Relaxed structures from a DFT study of interstitial C at the coincidence interface of Al-terminated θ-CuAl2(001) with O-terminated α-quartz SiO2(0001)

They can include metastable forms and reference structures, such as a clean host or a free molecule. Learned potentials proposed many of the starting structures, and made any amorphous part.

A periodic cell (Al60CCu30O60Si25), relaxed in r2SCAN with the first 33 atoms held:
176
Lattice="6.0007 6.0007 0 -12.0015 6.0007 0 0.1169 0.6609 22.6178" pbc="T T T"
Al 0.619 3.66 0.053
Al -5.55 5.508 0.087
Al 3.239 3.536 0.199
Al -7.924 4.222 0.271
Cu -5.971 8.107 0.367
Cu 0.267 1.267 0.821
Al 4.254 6.035 0.824
Al -0.19 6.169 0.822
Cu -5.81 2.96 0.87
Al -7.875 6.956 1.012
Cu -3.74 4.125 1.244
Al -4.161 9.247 1.242
Si 0.973 8.276 19.82
Si -8.948 5.575 20.029
Si -3.844 6.82 20.084
Si -0.735 3.488 20.204
Si -7.188 10.127 20.227
O -0.461 8.734 20.315
O -10.153 6.341 20.795
O -2.442 6.659 20.939
O -5.091 6.608 21.023
O 2.003 7.923 21.016
O -8.457 9.69 21.11
O -2.273 10.514 21.092
O 0.512 3.317 21.195
O -2.027 3.926 21.155
Al -1.923 8.589 21.187
O -5.868 10.186 21.176
Cu -9.641 8.009 22.038
Al -5.25 11.638 22.083
Al -3.192 2.905 22.272
Al -2.028 5.475 22.258
Cu 2.129 6.307 22.436
Cu -2.008 7.805 1.083
Cu -9.874 5.681 1.416
Cu -1.139 3.565 1.752
Cu -4.195 6.746 1.767
Cu 1.944 7.02 1.809
Cu -7.162 9.667 1.971
Al -2.214 5.639 2.869
Al 0.857 4.753 2.973
Al -5.205 4.761 3.08
Al -6.136 7.665 3.123
Al -0.198 7.686 3.114
Al -0.246 1.608 3.173
Al -9.253 8.817 3.239
Al -3.199 2.825 3.263
Al 3.821 5.604 3.345
Al -8.074 5.71 3.286
Al -3.003 8.553 3.34
Al -5.046 10.49 3.399
Cu -7.077 3.694 4.222
Cu -1.102 3.7 4.247
Cu -10.168 6.677 4.187
Cu 1.842 6.702 4.277
Cu -4.133 6.66 4.355
Cu -7.141 9.635 4.456
Al -0.178 5.734 5.395
Al -2.063 1.641 5.479
Al 0.922 2.664 5.518
Al -5.043 2.759 5.454
Al -3.116 4.674 5.487
Al -6.118 5.709 5.504
Al -8.121 7.596 5.523
Al -3.179 10.586 5.511
Al 2.772 4.586 5.627
Al -2.074 7.566 5.579
Al -5.109 8.677 5.628
Al -6.198 11.725 5.554
Cu -1.093 3.676 6.644
Cu -1.094 9.643 6.582
Cu -10.13 6.631 6.704
Cu 1.935 6.691 6.715
Cu -4.114 6.665 6.823
Cu -7.249 9.628 6.903
Al -7.877 5.731 7.665
Al -0.159 7.511 7.71
Al -3.037 2.698 7.846
Al 0.864 4.683 7.778
Al -5.157 10.514 7.834
Al -4.96 4.569 7.852
Al -3.096 8.673 7.95
Al -2.12 5.632 7.964
Al 4.003 5.834 7.961
Al 0.041 1.678 8.069
Al -6.047 7.707 8.098
Al -9.276 8.594 8.15
Cu -0.938 9.506 8.882
Cu -1.083 3.656 9.102
Cu -9.914 6.151 9.055
Cu 1.961 6.791 9.21
C 1.028 3.234 9.364
Cu -4.056 6.738 9.432
Cu -7.178 9.714 9.398
Al -7.935 7.244 10.066
Al -8.458 4.668 10.176
Al -5.915 5.329 10.274
Al 0.544 8.429 10.342
Al 0.872 4.938 10.357
Al -2.109 7.925 10.448
Al -5.527 11.13 10.541
Al -2.56 2.445 10.585
Al -10.461 7.793 10.641
Al 3.499 5.549 10.72
Al -1.885 5.262 10.804
Al -5.583 8.204 10.837
O -5.386 3.928 11.553
O -2.474 9.504 11.607
O -11.487 6.675 11.72
O -8.963 7.847 11.67
O -4.977 9.777 11.724
O -2.823 3.966 11.782
O -0.311 5.058 11.815
O 3.992 7.079 11.79
O 2.103 5.122 11.868
O -6.444 7.731 12.335
Si -4.203 4.178 12.647
Si -3.674 9.577 12.701
Si -0.704 0.92 12.788
Si 0.862 5.404 12.908
Si -7.905 7.993 12.916
O -4.344 5.672 13.216
O 0.586 6.883 13.491
O -3.606 8.182 13.482
O -8.107 9.474 13.535
O -0.461 2.284 13.578
O -3.632 10.826 13.694
O 5.212 5.682 13.81
O -4.205 3.132 13.866
O 0.994 4.368 14.127
O -8.218 6.963 14.121
Si -3.895 6.809 14.27
Si -7.373 10.396 14.625
Si 1.051 7.933 14.65
Si 0.042 3.239 14.785
Si -8.827 5.662 14.824
O -2.54 6.292 14.987
O -5.049 7.109 15.348
O -1.248 3.975 15.378
O -7.671 4.703 15.395
O -6.218 9.524 15.36
O -0.165 8.55 15.518
O 2.095 7.146 15.574
O 3.574 4.922 15.711
O 0.862 2.406 15.871
O -9.855 6.103 15.985
Si -2.009 5.213 16.077
Si -5.723 8.261 16.262
Si -0.909 9.699 16.399
Si 2.701 5.995 16.538
O -3.267 4.521 16.799
Si -10.514 7.294 16.868
O -0.993 6.006 17.048
O -6.933 7.51 17.025
O -5.846 4.565 17.25
O 1.503 5.168 17.257
O -4.621 8.829 17.297
O -2.002 9.012 17.39
O 3.667 6.793 17.537
O -11.705 6.668 17.751
O -9.383 7.995 17.796
Si -4.388 4.638 17.948
Si 0.213 5.71 18.099
Si -3.379 9.245 18.212
Si -7.855 7.811 18.33
Si 4.903 6.804 18.569
O -4.068 6.05 18.684
O -3.491 10.759 18.729
O 0.746 7.036 18.804
O -4.259 3.443 18.991
O -7.153 9.117 18.957
O -0.392 4.657 19.142
O -1.126 2.184 19.374
O -7.86 6.627 19.436
O 4.688 5.616 19.61
O -3.396 8.378 19.63

A periodic cell (Al60CCu30O60Si25), relaxed in r2SCAN with the first 33 atoms held:
176
Lattice="6.0007 6.0007 0 -12.0015 6.0007 0 0.1169 0.6609 22.6178" pbc="T T T"
Al 0.619 3.66 0.053
Al -5.55 5.508 0.087
Al 3.239 3.536 0.199
Al -7.924 4.222 0.271
Cu -5.971 8.107 0.367
Cu 0.267 1.267 0.821
Al 4.254 6.035 0.824
Al -0.19 6.169 0.822
Cu -5.81 2.96 0.87
Al -7.875 6.956 1.012
Cu -3.74 4.125 1.244
Al -4.161 9.247 1.242
Si 0.973 8.276 19.82
Si -8.948 5.575 20.029
Si -3.844 6.82 20.084
Si -0.735 3.488 20.204
Si -7.188 10.127 20.227
O -0.461 8.734 20.315
O -10.153 6.341 20.795
O -2.442 6.659 20.939
O -5.091 6.608 21.023
O 2.003 7.923 21.016
O -8.457 9.69 21.11
O -2.273 10.514 21.092
O 0.512 3.317 21.195
O -2.027 3.926 21.155
Al -1.923 8.589 21.187
O -5.868 10.186 21.176
Cu -9.641 8.009 22.038
Al -5.25 11.638 22.083
Al -3.192 2.905 22.272
Al -2.028 5.475 22.258
Cu 2.129 6.307 22.436
Cu -2.006 7.807 1.087
Cu -9.871 5.676 1.401
Cu -1.13 3.622 1.75
Cu -4.207 6.759 1.769
Cu 1.945 7.058 1.788
Cu -7.146 9.713 1.964
Al -2.219 5.674 2.868
Al 0.887 4.779 2.97
Al -5.177 4.766 3.104
Al -6.138 7.704 3.119
Al -0.209 7.727 3.098
Al -0.199 1.679 3.166
Al -3.166 2.852 3.248
Al 2.775 2.859 3.259
Al -8.09 5.758 3.304
Al -2.998 8.587 3.337
Al 3.865 5.675 3.36
Al -5.026 10.54 3.405
Cu -7.085 3.737 4.217
Cu -1.083 3.75 4.246
Cu -10.168 6.725 4.236
Cu 1.849 6.758 4.229
Cu -4.142 6.699 4.347
Cu -7.118 9.682 4.443
Al -5.045 2.811 5.424
Al -0.146 5.775 5.375
Al -2.054 1.683 5.465
Al 0.952 2.738 5.516
Al -3.114 4.718 5.47
Al -6.153 5.772 5.487
Al -3.194 10.649 5.525
Al 2.784 4.649 5.597
Al -2.067 7.599 5.566
Al -8.135 7.675 5.558
Al -5.105 8.73 5.631
Al -6.192 11.766 5.595
Cu -1.065 3.706 6.636
Cu -1.115 9.704 6.575
Cu 1.9 6.77 6.651
Cu -10.147 6.723 6.757
Cu -4.127 6.708 6.799
Cu -7.198 9.668 6.893
Al -7.951 5.794 7.688
Al -0.179 7.604 7.683
Al -3.106 2.745 7.787
Al -5.019 4.644 7.834
Al 0.69 4.949 7.91
Al -3.116 8.705 7.936
Al -5.111 10.587 7.915
Al -0.2 1.562 8.004
Al 3.741 5.62 8.008
Al -2.157 5.689 7.956
Al -6.08 7.725 8.074
Al -9.256 8.865 8.238
Cu -0.975 9.56 8.879
Cu -1.189 3.668 8.999
Cu -10.06 6.43 9.141
Cu 1.939 6.905 9.205
C 2.125 4.659 9.282
Cu -4.098 6.75 9.377
Cu -7.086 9.633 9.433
Al -8.61 4.682 10.087
Al -7.968 7.27 10.099
Al -5.972 5.336 10.28
Al 0.506 8.457 10.35
Al -2.135 7.904 10.422
Al 0.694 3.869 10.48
Al -2.446 2.397 10.561
Al -5.593 11.077 10.638
Al -1.716 5.239 10.805
Al 3.34 5.35 10.781
Al -5.559 8.1 10.899
Al -10.44 7.662 11.168
O -5.337 3.932 11.523
O -2.494 9.525 11.541
O -2.755 3.936 11.741
O 4.092 7.076 11.708
O -4.973 9.694 11.738
O -0.153 4.984 11.753
O -8.772 7.523 11.84
O -11.464 6.382 11.983
O 2.352 5.274 12.226
O -6.257 7.614 12.474
Si -4.135 4.133 12.62
Si -3.648 9.54 12.693
Si -0.776 0.824 12.866
Si 0.932 5.399 12.921
Si -7.721 7.796 13.064
O -4.267 5.617 13.214
O -3.505 8.134 13.447
O 0.476 6.849 13.514
O -8.063 9.27 13.632
O -0.496 2.184 13.652
O -3.603 10.783 13.693
O -4.187 3.051 13.81
O 5.006 5.625 13.904
O 0.919 4.341 14.144
O -7.997 6.773 14.275
Si -3.837 6.777 14.254
Si 1.077 7.862 14.634
Si -7.423 10.283 14.699
Si 0.021 3.191 14.807
Si -8.806 5.538 14.886
O -2.492 6.253 14.981
O -4.987 7.101 15.333
O -1.273 3.891 15.446
O -6.182 9.502 15.408
O -7.759 4.484 15.479
O 2.155 7.024 15.487
O -0.053 8.497 15.605
O 3.531 4.73 15.826
O 0.886 2.382 15.886
O -9.867 6.055 15.981
Si -2.004 5.174 16.088
Si -5.661 8.231 16.277
Si 2.709 5.92 16.538
Si -0.871 9.594 16.477
O -3.293 4.524 16.796
Si -10.494 7.264 16.867
O -1.003 5.979 17.061
O -6.846 7.469 17.07
O -5.862 4.564 17.281
O 1.491 5.159 17.292
O -4.541 8.803 17.291
O 3.691 6.754 17.505
O -1.916 8.9 17.516
O -11.679 6.659 17.779
O -9.334 7.95 17.77
Si -4.395 4.644 17.958
Si 0.204 5.714 18.112
Si -3.329 9.218 18.239
Si -7.816 7.793 18.334
Si 4.91 6.798 18.56
O -4.065 6.061 18.682
O -3.445 10.749 18.716
O 0.741 7.052 18.792
O -4.255 3.456 19.011
O -7.144 9.118 18.958
O -0.396 4.683 19.178
O -1.129 2.192 19.354
O -7.849 6.633 19.467
O 4.686 5.623 19.622
O -3.41 8.39 19.676

A periodic cell (Al60CCu30O60Si25), relaxed in r2SCAN with the first 33 atoms held:
176
Lattice="6.0007 6.0007 0 -12.0015 6.0007 0 0.1169 0.6609 22.6178" pbc="T T T"
Al 0.619 3.66 0.053
Al -5.55 5.508 0.087
Al 3.239 3.536 0.199
Al -7.924 4.222 0.271
Cu -5.971 8.107 0.367
Cu 0.267 1.267 0.821
Al 4.254 6.035 0.824
Al -0.19 6.169 0.822
Cu -5.81 2.96 0.87
Al -7.875 6.956 1.012
Cu -3.74 4.125 1.244
Al -4.161 9.247 1.242
Si 0.973 8.276 19.82
Si -8.948 5.575 20.029
Si -3.844 6.82 20.084
Si -0.735 3.488 20.204
Si -7.188 10.127 20.227
O -0.461 8.734 20.315
O -10.153 6.341 20.795
O -2.442 6.659 20.939
O -5.091 6.608 21.023
O 2.003 7.923 21.016
O -8.457 9.69 21.11
O -2.273 10.514 21.092
O 0.512 3.317 21.195
O -2.027 3.926 21.155
Al -1.923 8.589 21.187
O -5.868 10.186 21.176
Cu -9.641 8.009 22.038
Al -5.25 11.638 22.083
Al -3.192 2.905 22.272
Al -2.028 5.475 22.258
Cu 2.129 6.307 22.436
Cu -2.002 7.807 1.089
Cu -9.867 5.688 1.409
Cu -1.144 3.69 1.73
Cu -4.221 6.771 1.759
Cu 1.938 7.06 1.807
Cu -7.088 9.764 1.937
Al -2.247 5.715 2.848
Al 0.909 4.831 2.98
Al -0.28 1.723 3.118
Al -5.185 4.804 3.104
Al -6.136 7.739 3.124
Al -0.195 7.76 3.113
Al 2.838 2.932 3.17
Al -3.182 2.882 3.253
Al 3.832 5.717 3.34
Al -8.068 5.756 3.282
Al -2.972 8.602 3.331
Al -4.981 10.563 3.399
Cu -10.16 6.802 4.063
Cu -1.101 3.844 4.201
Cu -7.081 3.772 4.25
Cu -4.143 6.739 4.341
Cu 1.85 6.802 4.286
Cu -7.084 9.783 4.437
Al 0.952 2.852 5.334
Al -0.142 5.842 5.45
Al -2.054 1.756 5.474
Al -5.051 2.852 5.456
Al -3.124 4.778 5.452
Al -6.158 5.857 5.473
Al -8.093 7.788 5.454
Al -3.187 10.7 5.546
Al -6.166 11.864 5.537
Al 2.821 4.725 5.643
Al -2.077 7.685 5.604
Al -5.075 8.781 5.598
Cu -10.105 6.803 6.515
Cu -7.106 3.797 6.605
Cu -1.082 3.831 6.591
Cu 1.912 6.799 6.721
Cu -4.137 6.779 6.798
Cu -7.069 9.848 6.908
Al -7.859 6.018 7.62
Al -0.131 1.81 7.707
Al -3.173 2.91 7.716
Al -0.172 7.655 7.728
Al 2.804 3.03 7.897
Al -5.093 4.749 7.862
Al -3.201 8.786 7.931
Al 0.798 4.93 8.038
Al -2.178 5.76 7.957
Al 3.924 5.902 8.003
Al -5.968 7.995 8.134
Al -5.069 10.882 8.16
Cu -9.975 7.026 8.796
Cu -1.086 9.601 8.903
Cu -1.224 3.725 8.955
Cu 2.01 7.042 9.193
Cu -4.165 6.757 9.386
Cu -7.279 9.863 9.453
C -10.355 5.551 9.986
Al -7.969 7.49 10.011
Al -8.665 4.663 10.212
Al -6.06 5.329 10.293
Al 0.457 8.466 10.33
Al -2.18 7.869 10.42
Al 0.543 3.55 10.464
Al -2.472 2.455 10.559
Al 3.314 5.598 10.728
Al -1.72 5.244 10.814
Al -5.587 7.895 11.04
Al -5.782 10.841 11.034
Al -10.507 7.271 11.147
O -5.404 3.92 11.531
O -2.565 9.429 11.597
O -2.817 3.952 11.719
O -0.215 4.785 11.762
O 4.027 7.113 11.763
O -8.832 7.469 11.777
O -5.09 9.452 11.974
O 2.28 5.167 12.063
O -11.588 6.288 12.242
Si -4.189 4.078 12.62
O -6.363 7.373 12.565
Si -3.67 9.396 12.786
Si 0.908 5.272 12.857
Si 5.081 6.84 13
Si -7.833 7.723 13.056
O -4.328 5.516 13.31
O 0.459 6.714 13.486
O -3.448 7.995 13.514
O -8.053 9.247 13.561
O -4.202 2.919 13.739
O -0.682 2.22 13.752
O -3.644 10.648 13.774
O 4.773 5.655 14.036
O 0.979 4.218 14.086
Si -3.833 6.663 14.327
O -8.263 6.808 14.303
Si 1.059 7.75 14.593
Si -7.504 10.213 14.723
Si 0.069 3.14 14.851
Si -8.849 5.462 14.926
O -2.469 6.124 14.997
O -7.654 4.507 15.404
O -4.961 7.052 15.405
O -6.224 9.447 15.388
O 2.138 6.921 15.457
O -0.057 8.43 15.56
O -1.084 3.899 15.659
O 0.985 2.226 15.79
O 3.452 4.569 15.892
O -9.861 5.876 16.107
Si -1.956 5.143 16.172
Si -5.67 8.21 16.291
Si -0.843 9.564 16.425
Si 2.68 5.836 16.542
O -3.243 4.461 16.847
Si -10.477 7.168 16.882
O -1.049 6.054 17.143
O -6.85 7.446 17.086
O -5.82 4.503 17.247
O 1.434 5.126 17.298
O -4.566 8.827 17.295
O -1.938 8.924 17.449
O 3.674 6.686 17.489
O -11.706 6.65 17.78
O -9.341 7.897 17.781
Si -4.38 4.628 17.969
Si 0.187 5.73 18.139
Si -3.331 9.224 18.222
Si -7.82 7.781 18.346
Si 4.883 6.792 18.558
O -4.075 6.061 18.676
O -3.442 10.747 18.722
O 0.778 7.059 18.787
O -7.162 9.123 18.952
O -4.251 3.472 19.051
O -0.407 4.707 19.209
O -1.145 2.206 19.327
O -7.838 6.63 19.486
O 4.678 5.632 19.64
O -3.395 8.382 19.654

A periodic cell (Al60Cu30O60Si25), relaxed in r2SCAN with the first 33 atoms held:
175
Lattice="6.0007 6.0007 0 -12.0015 6.0007 0 0.1169 0.6609 22.6178" pbc="T T T"
Al 0.619 3.66 0.053
Al -5.55 5.508 0.087
Al 3.239 3.536 0.199
Al -7.924 4.222 0.271
Cu -5.971 8.107 0.367
Cu 0.267 1.267 0.821
Al 4.254 6.035 0.824
Al -0.19 6.169 0.822
Cu -5.81 2.96 0.87
Al -7.875 6.956 1.012
Cu -3.74 4.125 1.244
Al -4.161 9.247 1.242
Si 0.973 8.276 19.82
Si -8.948 5.575 20.029
Si -3.844 6.82 20.084
Si -0.735 3.488 20.204
Si -7.188 10.127 20.227
O -0.461 8.734 20.315
O -10.153 6.341 20.795
O -2.442 6.659 20.939
O -5.091 6.608 21.023
O 2.003 7.923 21.016
O -8.457 9.69 21.11
O -2.273 10.514 21.092
O 0.512 3.317 21.195
O -2.027 3.926 21.155
Al -1.923 8.589 21.187
O -5.868 10.186 21.176
Cu -9.641 8.009 22.038
Al -5.25 11.638 22.083
Al -3.192 2.905 22.272
Al -2.028 5.475 22.258
Cu 2.129 6.307 22.436
Cu -2.004 7.806 1.084
Cu -9.87 5.681 1.411
Cu -1.137 3.599 1.753
Cu -4.198 6.748 1.764
Cu 1.939 7.032 1.811
Cu -7.157 9.689 1.965
Al -2.224 5.657 2.865
Al 0.857 4.79 2.985
Al -5.184 4.766 3.101
Al -6.129 7.686 3.118
Al -0.201 7.709 3.112
Al -0.256 1.642 3.164
Al 2.758 2.844 3.23
Al -3.179 2.836 3.262
Al -8.072 5.739 3.292
Al -2.996 8.559 3.336
Al 3.812 5.633 3.352
Al -5.038 10.499 3.392
Cu -7.081 3.72 4.225
Cu -10.179 6.696 4.165
Cu -1.094 3.742 4.252
Cu 1.839 6.736 4.284
Cu -4.137 6.678 4.352
Cu -7.135 9.669 4.442
Al -2.063 1.679 5.501
Al 0.936 2.698 5.491
Al -5.045 2.788 5.462
Al -3.114 4.702 5.484
Al -0.135 5.74 5.462
Al -6.152 5.768 5.497
Al -8.139 7.657 5.527
Al -3.188 10.611 5.504
Al -2.063 7.581 5.584
Al -5.114 8.708 5.623
Al -6.203 11.756 5.564
Al 2.769 4.622 5.65
Cu -1.058 3.718 6.65
Cu -1.11 9.692 6.578
Cu -10.136 6.651 6.683
Cu 1.912 6.731 6.727
Cu -4.133 6.708 6.806
Cu -7.193 9.685 6.885
Al -7.943 5.807 7.667
Al -0.171 7.577 7.729
Al -3.101 2.818 7.773
Al -5.034 4.665 7.857
Al -2.154 5.685 7.95
Al -3.134 8.704 7.931
Al -5.129 10.582 7.879
Al -0.065 1.657 7.984
Al 0.897 4.778 7.965
Al 3.922 5.803 7.97
Al -9.251 8.684 8.042
Al -6.089 7.758 8.089
Cu -1.001 9.577 8.873
Cu -1.124 3.702 9.033
Cu -10.054 6.399 9.097
Cu 1.994 6.963 9.197
Cu -4.115 6.765 9.396
Cu -7.232 9.743 9.429
Al -8.618 4.698 10.086
Al -7.993 7.297 10.086
Al -6.001 5.363 10.279
Al 0.498 8.489 10.332
Al -2.144 7.938 10.415
Al -2.474 2.439 10.561
Al 0.723 4.073 10.575
Al -5.573 11.108 10.597
Al 3.363 5.568 10.695
Al -1.823 5.273 10.79
Al -5.607 8.157 10.877
Al -10.476 7.763 11.027
O -5.406 3.953 11.544
O -2.516 9.545 11.543
O -2.834 3.948 11.713
O -4.996 9.738 11.732
O 4.019 7.072 11.775
O -8.835 7.588 11.798
O -0.36 4.996 11.868
O 2.083 5.17 11.882
O -11.49 6.471 11.896
O -6.318 7.668 12.444
Si -4.189 4.17 12.615
Si -3.672 9.572 12.69
Si -0.755 0.86 12.857
Si 0.837 5.431 12.887
Si -7.787 7.865 13.022
O -4.288 5.664 13.189
O 0.536 6.905 13.477
O -3.539 8.176 13.464
O -0.467 2.229 13.626
O -8.098 9.352 13.589
O -3.62 10.822 13.685
O -4.199 3.12 13.836
O 5.053 5.655 13.894
O 0.973 4.385 14.113
Si -3.856 6.804 14.249
O -8.064 6.854 14.247
Si 1.082 7.911 14.636
Si -7.419 10.316 14.68
Si 0.058 3.236 14.784
Si -8.816 5.587 14.867
O -2.511 6.274 14.974
O -5.008 7.103 15.332
O -1.233 3.95 15.412
O -7.733 4.555 15.443
O -6.204 9.501 15.386
O 2.151 7.072 15.492
O -0.086 8.513 15.582
O 3.538 4.785 15.802
O 0.914 2.417 15.86
O -9.868 6.073 15.986
Si -2.005 5.198 16.078
Si -5.683 8.236 16.269
Si -0.883 9.633 16.449
Si 2.699 5.952 16.533
O -3.277 4.518 16.789
Si -10.498 7.29 16.858
O -1.019 6.006 17.066
O -6.872 7.478 17.057
O -5.851 4.57 17.262
O 1.474 5.177 17.258
O -4.567 8.814 17.285
O 3.667 6.773 17.519
O -1.943 8.944 17.474
O -11.702 6.691 17.745
O -9.348 7.968 17.78
Si -4.387 4.64 17.948
Si 0.195 5.718 18.105
Si -3.349 9.229 18.228
Si -7.827 7.797 18.334
Si 4.901 6.806 18.557
O -4.06 6.052 18.683
O -3.466 10.753 18.721
O 0.741 7.042 18.803
O -4.257 3.446 18.995
O -7.144 9.113 18.961
O -0.395 4.666 19.156
O -1.135 2.186 19.369
O -7.851 6.627 19.455
O 4.695 5.615 19.603
O -3.407 8.385 19.656

A slab (Al60CCu30O60Si25), relaxed in r2SCAN with the first 33 atoms held:
176
Lattice="6.0007 6.0007 0 -12.0015 6.0007 0 0 0 34.44" pbc="T T F"
Si 0.973 8.276 14.96
Si -8.948 5.575 15.169
Si -3.844 6.82 15.224
Si -0.735 3.488 15.343
Si -7.188 10.127 15.366
O -0.461 8.734 15.455
O -10.153 6.341 15.935
O -2.442 6.659 16.078
O 3.544 3.689 16.25
O -8.274 4.513 16.232
O -5.091 6.608 16.162
O 2.003 7.923 16.155
O 0.512 3.317 16.334
O -2.027 3.926 16.295
Al -1.923 8.589 16.326
O -5.868 10.186 16.315
Al -11.251 5.637 17.222
Cu -9.641 8.009 17.177
Al -3.192 2.905 17.411
Al -2.028 5.475 17.397
Cu 2.129 6.307 17.576
Al 0.736 4.32 17.81
Al -5.433 6.169 17.845
Al 3.356 4.197 17.956
Al -7.807 4.883 18.028
Cu -5.854 8.768 18.124
Cu 0.384 1.928 18.578
Cu -5.693 3.621 18.627
Al 4.371 6.695 18.581
Al -0.073 6.829 18.58
Al -7.758 7.617 18.769
Cu -3.624 4.786 19.001
Al -4.044 9.908 18.999
C -8.962 7.748 5.558
O -4.612 9.647 6.444
O -3.025 9.901 6.546
O -0.331 0.855 6.593
O -3.269 3.969 6.561
O -8.454 7.847 6.573
O 1.399 5.562 6.663
O -10.947 6.707 7.406
O -2.2 4.055 7.764
O 2.573 5.662 7.76
Si -3.847 9.281 7.815
O -6.074 7.879 8.014
Si -3.795 4.034 8.093
Si -0.369 0.538 8.179
Si 1.045 5.324 8.228
Si -7.557 7.72 8.342
O -3.391 7.831 8.333
O -4.473 5.359 8.69
O -4.462 2.75 8.758
O 0.728 3.862 8.776
O -8.297 6.369 8.773
O -6.775 11.114 8.757
O 0.28 6.459 9.083
O -8.312 8.96 9.053
O -3.89 10.269 9.114
O -0.752 1.677 9.245
Si -3.889 6.715 9.378
Si -7.522 10.161 9.817
Si -0.102 3.017 9.882
Si -9.005 5.394 9.86
Si 0.866 7.774 9.85
O -2.554 6.273 10.19
O -1.274 3.948 10.443
O -4.951 7.249 10.467
O 3.388 5.011 10.631
O -0.289 8.566 10.639
O -7.827 4.703 10.71
O -6.43 9.502 10.81
O -9.966 6.227 10.862
O 1.981 7.248 10.885
O 0.88 2.57 11.083
Si -1.963 5.185 11.207
Si -5.671 8.246 11.486
Si -6.936 3.698 11.586
Si 2.701 6.033 11.669
Si -10.478 7.346 11.919
O -3.176 4.481 12.007
O -0.897 5.949 12.15
O -5.789 4.551 12.343
O -6.749 7.354 12.301
O 1.602 5.158 12.492
O -4.558 8.854 12.479
O 3.801 6.74 12.595
O -1.917 8.981 12.674
O -9.255 7.926 12.815
O 0.402 0.706 12.899
Si -4.354 4.633 13.083
Si 0.264 5.691 13.249
Si -3.331 9.245 13.399
Si -7.782 7.762 13.476
Si -1.016 0.799 13.68
O -4.056 6.059 13.823
O -9.466 4.774 13.864
O 0.752 7.038 13.953
O -7.153 9.109 14.104
O -4.265 3.466 14.167
O -0.38 4.675 14.313
O -1.109 2.178 14.506
O -7.855 6.644 14.646
O 4.741 5.619 14.739
O -3.4 8.398 14.832
Cu -1.888 8.473 18.852
Cu -9.751 6.344 19.185
Cu -1.036 4.265 19.512
Cu -4.089 7.398 19.539
Cu 2.035 7.696 19.583
Cu -7.024 10.355 19.694
Al -2.114 6.316 20.626
Al 0.942 5.436 20.752
Al -0.187 2.29 20.901
Al 2.867 3.503 20.921
Al -5.122 5.414 20.864
Al -6.021 8.334 20.851
Al -0.112 8.399 20.875
Al -3.109 3.508 21.031
Al 3.901 6.302 21.07
Al -7.958 6.366 21.061
Al -2.874 9.22 21.102
Al -4.896 11.162 21.144
Cu -10.079 7.374 21.897
Cu -1.02 4.393 22.004
Cu 1.915 7.4 22.034
Cu -6.996 4.371 22.102
Cu -4.044 7.324 22.093
Cu -7.017 10.32 22.117
Al 1.01 3.384 23.193
Al -3.05 5.336 23.239
Al -0.076 6.394 23.218
Al -8.035 8.298 23.234
Al -0.094 0.413 23.264
Al -2.002 2.323 23.256
Al -4.989 3.436 23.29
Al -9.074 5.295 23.315
Al 2.881 5.278 23.318
Al -6.077 6.406 23.317
Al -4.987 9.366 23.323
Al -1.962 8.287 23.389
Cu -1.02 4.354 24.42
Cu -10.055 7.347 24.429
Cu 1.964 7.357 24.443
Cu -7.028 4.36 24.535
Cu -4.04 7.343 24.512
Cu -7.041 10.334 24.498
Al -0.087 2.297 25.599
Al -3.079 3.413 25.613
Al 2.898 3.378 25.638
Al 1.015 5.302 25.61
Al -1.968 6.385 25.635
Al 4.008 6.399 25.638
Al -4.984 5.299 25.696
Al -8.008 6.418 25.656
Al -6.099 8.303 25.689
Al -0.068 8.294 25.665
Al -3.094 9.407 25.706
Al -4.997 11.306 25.651
Cu -1.029 4.337 26.876
Cu 1.975 7.349 26.904
Cu -10.062 7.351 26.917
Cu -7.053 10.357 26.943
Cu -7.035 4.343 26.99
Cu -4.044 7.35 26.974
Al -0.129 0.432 27.883
Al -1.964 2.289 27.867
Al -4.91 3.431 27.89
Al 1.021 3.429 27.87
Al -9.131 5.289 27.909
Al -3.077 5.259 27.888
Al 2.856 5.268 27.872
Al -0.045 6.347 27.913
Al -6.179 6.479 27.894
Al -1.894 8.19 27.877
Al -8.026 8.311 27.919
Al -4.964 9.455 27.912
